Relaxed structures: Pbcn BiVO4(010) on P3221 SiO2(10-10)

1 cell of BiVO4(010) on 1 of SiO2(10-10), with [100] along [1-210]; the film is strained by +2.4% and −2.8% in the plane and +0.5% along its normal. The learned potential PET-MAD placed the film on the substrate, for up to three pairs of terminations. DFT then relaxed up to 6 Å on each side of the interface, with the rest of the substrate held and the rest of the film rigid, and the same atoms of each slab alone.

The interface (8 Bi, 62 O, 15 Si and 8 V atoms), relaxed in r2SCAN+rVV10:
93
Lattice="4.874 0 0 0 5.3827 0 0 0 60.48" pbc="T T F"
O 4.473 4.505 7.918
Si 4.843 3.753 9.169
O 4.135 2.419 9.711
O 1.075 4.196 10.265
O 2.128 1.178 10.855
Si 3.595 1.794 11.101
Si 1.16 5.38 11.377
O 4.555 0.599 11.607
O 3.562 2.972 12.203
O 1.696 4.76 12.76
Si 2.619 3.579 13.363
O 1.676 2.396 13.928
O 3.544 4.193 14.528
O 4.529 1.19 15.097
Si 1.132 1.794 15.322
Si 3.569 0 15.623
O 2.092 0.604 15.848
O 1.107 2.984 16.417
O 4.112 4.779 17.015
Si 0.173 3.588 17.583
O 4.112 2.398 18.151
O 1.107 4.193 18.749
O 2.092 1.19 19.318
Si 3.569 1.794 19.544
Si 1.132 0 19.844
O 4.529 0.604 20.069
O 3.544 2.984 20.638
O 1.675 4.779 21.236
Si 2.61 3.588 21.804
O 1.675 2.398 22.372
O 3.544 4.193 22.97
O 4.529 1.19 23.539
Si 1.132 1.794 23.765
Si 3.57 0.003 24.06
O 2.09 0.597 24.274
O 1.085 2.966 24.884
O 4.122 4.784 25.453
Si 0.066 3.506 26.013
O 3.911 2.332 26.414
O 1.861 1.024 27.35
O 0.877 3.976 27.34
Si 3.274 1.716 27.767
Si 0.911 5.377 28.134
O 4.261 0.517 28.302
O 3.007 2.793 28.902
O 1.487 5.225 29.693
O 0.49 2.359 30.175
Bi 3.604 3.679 30.722
V 1.205 1.118 30.969
O 2.598 1.956 31.694
O 0.043 0.463 31.98
O 2.359 4.798 32.575
O 4.8 3.069 32.797
V 1.18 4.008 33.576
Bi 3.647 1.293 33.741
O 2.02 2.936 34.581
O 0.451 5.11 34.64
O 2.851 0.247 35.944
O 4.453 2.303 35.945
Bi 1.218 3.962 36.863
V 3.653 1.273 37.007
O 0.022 0.368 37.876
O 2.415 2.186 37.881
O 0.021 3.058 38.677
O 2.416 4.876 38.669
V 3.653 3.967 39.544
Bi 1.215 1.276 39.691
O 2.85 2.938 40.604
O 4.453 4.994 40.61
O 2.021 0.248 41.936
O 0.418 2.302 41.936
Bi 3.65 3.973 42.851
V 1.217 1.274 42.999
O 4.848 0.363 43.865
O 2.453 2.183 43.873
O 4.846 3.057 44.669
O 2.454 4.874 44.66
V 1.215 3.965 45.535
Bi 3.654 1.274 45.683
O 2.018 2.939 46.599
O 0.419 4.998 46.597
O 2.904 0.187 47.931
O 4.403 2.358 47.933
Bi 1.221 3.963 48.882
V 3.655 1.271 48.96
O 0.055 0.398 49.819
O 2.388 2.151 49.824
O 0.036 3.06 50.69
O 2.41 4.87 50.674
Bi 1.219 1.273 51.568
V 3.655 3.968 51.613
O 2.887 2.849 52.559
O 4.414 5.102 52.553

The strained slab of Pbcn BiVO4(010) alone (8 Bi, 32 O and 8 V atoms), relaxed in r2SCAN+rVV10:
48
Lattice="4.874 0 0 0 5.3827 0 0 0 35.84" pbc="T T F"
O 1.947 0.135 6.641
O 0.431 2.396 6.658
V 1.21 1.264 7.59
Bi 3.667 3.939 7.637
O 4.851 0.355 8.54
O 2.48 2.165 8.505
O 4.821 3.081 9.369
O 2.499 4.828 9.38
V 1.215 3.964 10.236
Bi 3.656 1.258 10.32
O 1.958 2.875 11.263
O 0.462 5.049 11.266
O 2.847 0.24 12.604
O 4.449 2.296 12.605
Bi 1.214 3.955 13.523
V 3.649 1.266 13.668
O 0.018 0.361 14.537
O 2.411 2.179 14.541
O 0.017 3.051 15.337
O 2.412 4.869 15.33
V 3.649 3.961 16.205
Bi 1.211 1.269 16.351
O 2.846 2.931 17.265
O 4.449 4.987 17.27
O 2.018 0.241 18.596
O 0.414 2.295 18.596
Bi 3.646 3.966 19.512
V 1.213 1.268 19.659
O 4.844 0.356 20.526
O 2.449 2.176 20.534
O 4.843 3.05 21.329
O 2.45 4.867 21.32
V 1.212 3.958 22.195
Bi 3.65 1.267 22.343
O 2.014 2.932 23.259
O 0.415 4.991 23.258
O 2.9 0.18 24.591
O 4.399 2.351 24.593
Bi 1.218 3.956 25.542
V 3.651 1.264 25.62
O 0.051 0.391 26.479
O 2.385 2.144 26.484
O 2.406 4.863 27.334
O 0.032 3.054 27.35
Bi 1.215 1.266 28.228
V 3.651 3.962 28.273
O 2.883 2.842 29.219
O 4.41 5.095 29.213

The interface (8 Bi, 62 O, 15 Si and 8 V atoms), relaxed in r2SCAN+rVV10:
93
Lattice="4.874 0 0 0 5.3827 0 0 0 57.6" pbc="T T F"
O 0.984 3.945 6.815
O 2.753 0.761 7.054
Si 1.468 5.165 7.605
Si 3.839 1.584 7.822
O 0.406 1.032 7.911
O 3.558 2.802 8.767
O 1.97 4.863 9.169
Si 2.636 3.586 9.864
O 1.626 2.469 10.439
O 3.572 4.16 11.051
O 4.532 1.18 11.574
Si 1.129 1.802 11.819
Si 3.569 0 12.119
O 2.092 0.604 12.345
O 1.107 2.984 12.914
O 4.112 4.779 13.512
Si 0.173 3.588 14.08
O 4.112 2.398 14.648
O 1.107 4.193 15.246
O 2.092 1.19 15.815
Si 3.569 1.794 16.04
Si 1.132 0 16.34
O 4.529 0.604 16.566
O 3.544 2.984 17.135
O 1.675 4.779 17.733
Si 2.61 3.588 18.301
O 1.675 2.398 18.869
O 3.544 4.193 19.467
O 4.529 1.19 20.035
Si 1.132 1.794 20.261
Si 3.569 0 20.561
O 2.092 0.604 20.787
O 1.107 2.984 21.356
O 4.098 4.766 21.954
Si 0.154 3.571 22.517
O 4.106 2.346 23.043
O 1.06 4.175 23.707
O 2.122 1.124 24.293
Si 3.576 1.796 24.466
Si 1.113 5.356 24.813
O 4.551 0.653 25.056
O 3.537 3.083 25.454
O 1.561 4.676 26.219
Si 2.556 3.47 26.683
O 1.852 2.177 27.262
O 3.395 4.206 27.918
O 4.451 1.736 28.413
Bi 1.538 0.821 28.924
V 3.95 3.115 29.208
O 0.292 3.95 30
O 2.583 2.439 30.091
O 0.307 1.409 30.948
O 2.754 5.034 30.902
V 3.921 0.55 31.812
Bi 1.497 3.254 31.973
O 3.109 1.654 32.819
O 4.689 4.858 32.864
O 0.666 2.236 34.175
O 2.268 4.292 34.176
Bi 3.907 0.568 35.094
V 1.468 3.263 35.239
O 2.712 2.357 36.108
O 0.23 4.175 36.112
O 0.232 1.483 36.901
O 2.711 5.047 36.908
V 1.469 0.574 37.776
Bi 3.904 3.265 37.922
O 2.269 1.601 38.841
O 0.666 4.928 38.836
O 4.711 2.237 40.168
O 3.107 4.291 40.168
Bi 1.465 0.579 41.083
V 3.906 3.264 41.231
O 2.663 2.352 42.097
O 0.268 4.172 42.105
O 0.27 1.481 42.891
O 2.662 5.047 42.9
V 3.905 0.572 43.767
Bi 1.469 3.264 43.914
O 3.108 1.604 44.829
O 4.707 4.929 44.83
O 0.719 2.176 46.162
O 2.218 4.347 46.164
Bi 3.911 0.57 47.114
V 1.47 3.26 47.192
O 2.745 2.387 48.05
O 0.204 4.14 48.056
O 0.225 1.477 48.905
O 2.725 5.05 48.921
V 1.47 0.575 49.844
Bi 3.908 3.263 49.799
O 2.229 1.709 50.784
O 0.702 4.838 50.791
